Relaxed structures from a DFT study of atomic Br adsorbed on bare Co(0001)

They can include metastable forms and reference structures, such as a clean host or a free molecule. Learned potentials proposed many of the starting structures, and made any amorphous part.

A slab (BrCo64, net moment 115.4 μB), relaxed in r2SCAN+rVV10 with the first 32 atoms held:
65
Lattice="9.8533 0 0 -4.9267 8.5332 0 0 0 23" pbc="T T F"
Co 0 1.422 5
Co 2.463 1.422 5
Co 4.927 1.422 5
Co 7.39 1.422 5
Co -1.232 3.555 5
Co 1.232 3.555 5
Co 3.695 3.555 5
Co 6.158 3.555 5
Co -2.463 5.689 5
Co 0 5.689 5
Co 2.463 5.689 5
Co 4.927 5.689 5
Co -3.695 7.822 5
Co -1.232 7.822 5
Co 1.232 7.822 5
Co 3.695 7.822 5
Co 1.232 0.711 7.001
Co 3.695 0.711 7.001
Co 6.158 0.711 7.001
Co 8.622 0.711 7.001
Co 0 2.844 7.001
Co 2.463 2.844 7.001
Co 4.927 2.844 7.001
Co 7.39 2.844 7.001
Co -1.232 4.978 7.001
Co 1.232 4.978 7.001
Co 3.695 4.978 7.001
Co 6.158 4.978 7.001
Co -2.463 7.111 7.001
Co 0 7.111 7.001
Co 2.463 7.111 7.001
Co 4.927 7.111 7.001
Co -0.025 1.437 9.063
Co 2.428 1.44 9.094
Co 4.882 1.438 9.064
Co 7.354 1.447 9.053
Co -1.271 3.575 9.053
Co 1.194 3.576 9.052
Co 3.659 3.575 9.051
Co 6.124 3.576 9.052
Co -2.499 5.721 9.064
Co -0.039 5.71 9.053
Co 2.426 5.711 9.061
Co 4.892 5.71 9.051
Co -3.727 7.845 9.094
Co -1.271 7.845 9.097
Co 1.194 7.846 9.053
Co 3.659 7.846 9.052
Co 6.128 0.733 10.976
Co 8.591 0.733 10.974
Co -0.034 2.862 10.974
Co 2.434 2.899 10.979
Co 4.9 2.861 10.976
Co 7.359 2.863 10.984
Co -1.265 4.994 10.976
Co 1.2 4.994 10.98
Co 3.669 4.994 10.979
Co 6.132 4.994 10.976
Co 0.003 7.11 10.98
Co 2.434 7.132 10.98
Co 4.866 7.111 10.979
Co 1.185 0.74 11.055
Co 3.683 0.739 11.058
Co -2.493 7.109 11.057
Br 2.425 0.02 13.054

A slab (BrCo64, net moment 104.1 μB), relaxed in rev-vdW-DF2 with the first 32 atoms held:
65
Lattice="9.8918 0 0 -4.9459 8.5665 0 0 0 23.0897" pbc="T T F"
Co 0 1.428 5.019
Co 2.473 1.428 5.019
Co 4.946 1.428 5.019
Co 7.419 1.428 5.019
Co -1.237 3.569 5.019
Co 1.237 3.569 5.019
Co 3.709 3.569 5.019
Co 6.182 3.569 5.019
Co -2.473 5.711 5.019
Co 0 5.711 5.019
Co 2.473 5.711 5.019
Co 4.946 5.711 5.019
Co -3.709 7.853 5.019
Co -1.237 7.853 5.019
Co 1.237 7.853 5.019
Co 3.709 7.853 5.019
Co 1.237 0.714 7.028
Co 3.709 0.714 7.028
Co 6.182 0.714 7.028
Co 8.656 0.714 7.028
Co 0 2.855 7.028
Co 2.473 2.855 7.028
Co 4.946 2.855 7.028
Co 7.419 2.855 7.028
Co -1.237 4.997 7.028
Co 1.237 4.997 7.028
Co 3.709 4.997 7.028
Co 6.182 4.997 7.028
Co -2.473 7.139 7.028
Co 0 7.139 7.028
Co 2.473 7.139 7.028
Co 4.946 7.139 7.028
Co 0.003 1.434 9.073
Co 2.476 1.432 9.073
Co 4.949 1.425 9.066
Co 7.421 1.425 9.066
Co -1.228 3.564 9.074
Co 1.239 3.567 9.098
Co 3.707 3.563 9.072
Co 6.186 3.57 9.063
Co -2.469 5.708 9.067
Co 0.009 5.705 9.074
Co 2.468 5.705 9.073
Co 4.948 5.709 9.066
Co -1.235 7.849 9.063
Co 3.713 7.85 9.061
Co -3.708 7.851 9.065
Co 1.239 7.851 9.066
Co 1.237 0.688 11
Co 3.716 0.708 11.005
Co 6.183 0.713 11.011
Co 8.649 0.708 11.004
Co 4.954 2.852 11.004
Co 7.409 2.853 11.004
Co -1.261 5.011 11.002
Co 3.732 5.009 11
Co 6.181 4.995 11.011
Co -2.473 7.14 11.011
Co -0.003 7.148 11.004
Co 2.474 7.147 11.004
Co 4.942 7.141 11.009
Co -0.037 2.837 11.059
Co 2.509 2.834 11.059
Co 1.234 5.038 11.059
Br 1.236 3.569 13.042

A slab (BrCo64, net moment 106.1 μB), relaxed in vdW-DF2 with the first 32 atoms held:
65
Lattice="10.2031 0 0 -5.1016 8.8362 0 0 0 23.8165" pbc="T T F"
Co 0 1.472 5.178
Co 2.55 1.472 5.178
Co 5.102 1.472 5.178
Co 7.652 1.472 5.178
Co -1.276 3.681 5.178
Co 1.276 3.681 5.178
Co 3.826 3.681 5.178
Co 6.377 3.681 5.178
Co -2.55 5.891 5.178
Co 0 5.891 5.178
Co 2.55 5.891 5.178
Co 5.102 5.891 5.178
Co -3.826 8.1 5.178
Co -1.276 8.1 5.178
Co 1.276 8.1 5.178
Co 3.826 8.1 5.178
Co 1.276 0.736 7.25
Co 3.826 0.736 7.25
Co 6.377 0.736 7.25
Co 8.928 0.736 7.25
Co 0 2.945 7.25
Co 2.55 2.945 7.25
Co 5.102 2.945 7.25
Co 7.652 2.945 7.25
Co -1.276 5.155 7.25
Co 1.276 5.155 7.25
Co 3.826 5.155 7.25
Co 6.377 5.155 7.25
Co -2.55 7.363 7.25
Co 0 7.363 7.25
Co 2.55 7.363 7.25
Co 5.102 7.363 7.25
Co 6.384 3.681 9.349
Co -1.271 8.093 9.349
Co 3.834 8.094 9.348
Co 0.007 1.479 9.365
Co 2.559 1.477 9.365
Co 5.109 1.468 9.355
Co 7.658 1.468 9.354
Co -1.26 3.673 9.367
Co 1.283 3.677 9.399
Co 3.825 3.672 9.365
Co -2.544 5.886 9.354
Co 0.015 5.881 9.367
Co 2.548 5.881 9.365
Co 5.108 5.887 9.352
Co -3.82 8.095 9.352
Co 1.282 8.097 9.354
Co 1.278 0.699 11.341
Co 3.837 0.727 11.35
Co 8.921 0.727 11.349
Co 5.115 2.94 11.35
Co 7.641 2.941 11.35
Co -1.307 5.172 11.344
Co 3.859 5.17 11.341
Co 2.555 7.372 11.349
Co 6.379 0.734 11.359
Co -0.045 2.919 11.414
Co 2.599 2.917 11.415
Co 1.275 5.205 11.414
Co 6.377 5.15 11.357
Co -2.547 7.364 11.357
Co -0.002 7.374 11.35
Co 5.098 7.365 11.355
Br 1.277 3.68 13.52

A slab (BrCo64, net moment 108.5 μB), relaxed in RPBE with the first 32 atoms held:
65
Lattice="10.0524 0 0 -5.0262 8.7056 0 0 0 23.4646" pbc="T T F"
Co 0 1.451 5.101
Co 2.513 1.451 5.101
Co 5.027 1.451 5.101
Co 7.539 1.451 5.101
Co -1.257 3.627 5.101
Co 1.257 3.627 5.101
Co 3.77 3.627 5.101
Co 6.282 3.627 5.101
Co -2.513 5.804 5.101
Co 0 5.804 5.101
Co 2.513 5.804 5.101
Co 5.026 5.804 5.101
Co -3.77 7.98 5.101
Co -1.257 7.98 5.101
Co 1.257 7.98 5.101
Co 3.77 7.98 5.101
Co 1.257 0.725 7.142
Co 3.77 0.725 7.142
Co 6.282 0.725 7.142
Co 8.796 0.725 7.142
Co 0 2.901 7.142
Co 2.513 2.901 7.142
Co 5.027 2.901 7.142
Co 7.539 2.901 7.142
Co -1.257 5.079 7.142
Co 1.257 5.079 7.142
Co 3.77 5.079 7.142
Co 6.282 5.079 7.142
Co -2.513 7.255 7.142
Co 0 7.255 7.142
Co 2.513 7.255 7.142
Co 5.027 7.255 7.142
Co 5.028 1.45 9.22
Co 7.54 1.45 9.22
Co 0.002 1.459 9.23
Co 2.515 1.458 9.23
Co -1.248 3.623 9.231
Co 3.765 3.622 9.23
Co 6.285 3.63 9.215
Co -2.51 5.802 9.22
Co 0.008 5.798 9.231
Co 2.507 5.798 9.23
Co 5.026 5.803 9.219
Co -3.769 7.98 9.219
Co -1.258 7.977 9.216
Co 1.257 7.98 9.22
Co 3.773 7.978 9.213
Co 1.259 3.626 9.257
Co 1.258 0.697 11.179
Co 3.778 0.718 11.183
Co 6.284 0.725 11.19
Co 8.789 0.719 11.182
Co -0.037 2.882 11.245
Co 2.55 2.881 11.247
Co 5.036 2.898 11.182
Co 7.53 2.898 11.182
Co -1.282 5.093 11.18
Co 1.255 5.12 11.245
Co 3.794 5.091 11.179
Co 6.282 5.076 11.189
Co -2.511 7.256 11.189
Co -0.002 7.265 11.182
Co 2.515 7.263 11.182
Co 5.023 7.257 11.187
Br 1.257 3.627 13.271

The free adsorbate (Br2), relaxed in rev-vdW-DF2:
2
Br2
Br 1.15 0.107 -0.031
Br -1.15 -0.107 0.031

The free adsorbate (Br2), relaxed in vdW-DF2:
2
Br2
Br 1.181 0.11 -0.032
Br -1.181 -0.11 0.032

The free adsorbate (Br2), relaxed in RPBE:
2
Br2
Br 1.153 0.108 -0.032
Br -1.153 -0.108 0.032
